Relaxed structures from a DFT study of the gas-phase reaction MoO2Br2 + Si(OH)(OSiH3)3 → MoO(OSi(OSiH3)3)(OH)Br2; second reactant: a molecular model of a lone silanol, surface modeled: silica

They can include metastable forms and fragments. Learned potentials proposed many of the starting structures.

A free molecule (2 Br, 10 H, 1 Mo, 6 O and 4 Si atoms, singlet), relaxed in ωB97X-D3(BJ):
23
pbc="F F F"
Mo -0.507 -0.006 2.386
Br 1.457 -1.382 2.865
Br -1.514 1.985 1.201
O 0.036 1.288 3.589
H 0.453 2.137 3.398
O -1.737 -0.721 3.193
O -0.623 -0.757 0.716
Si -0.317 -0.566 -0.899
O -1.662 -0.183 -1.674
Si -2.542 1.114 -2.184
H -1.704 2.338 -2.171
H -2.983 0.829 -3.571
H -3.724 1.288 -1.31
O 0.81 0.585 -1.064
Si 1.723 1.586 -0.15
H 3.15 1.376 -0.487
H 1.546 1.241 1.291
H 1.337 2.998 -0.358
O 0.236 -1.981 -1.428
Si 1.386 -3.056 -0.937
H 1.736 -3.904 -2.101
H 2.586 -2.317 -0.468
H 0.854 -3.893 0.164

The reactants' complex (2 Br, 10 H, 1 Mo, 6 O and 4 Si atoms, singlet), relaxed in ωB97X-D3(BJ):
23
pbc="F F F"
Mo 2.52 1.793 -0.337
Br 0.405 2.881 0.207
Br 2.846 -0.017 -1.919
O 3.194 3.026 -1.213
O 3.525 1.628 0.971
O 1.305 0.018 0.785
H 1.932 -0.625 1.139
Si -0.195 -0.602 0.394
O -0.54 -0.188 -1.119
Si -1.414 0.824 -2.082
H -2.189 -0.019 -3.024
H -2.338 1.64 -1.259
H -0.481 1.693 -2.834
O -0.057 -2.207 0.507
Si -0.162 -3.444 -0.586
H -1.459 -3.372 -1.303
H -0.067 -4.711 0.174
H 0.954 -3.347 -1.559
O -1.286 -0.047 1.428
Si -1.555 1.04 2.637
H -2.251 2.227 2.089
H -0.269 1.435 3.259
H -2.419 0.376 3.643
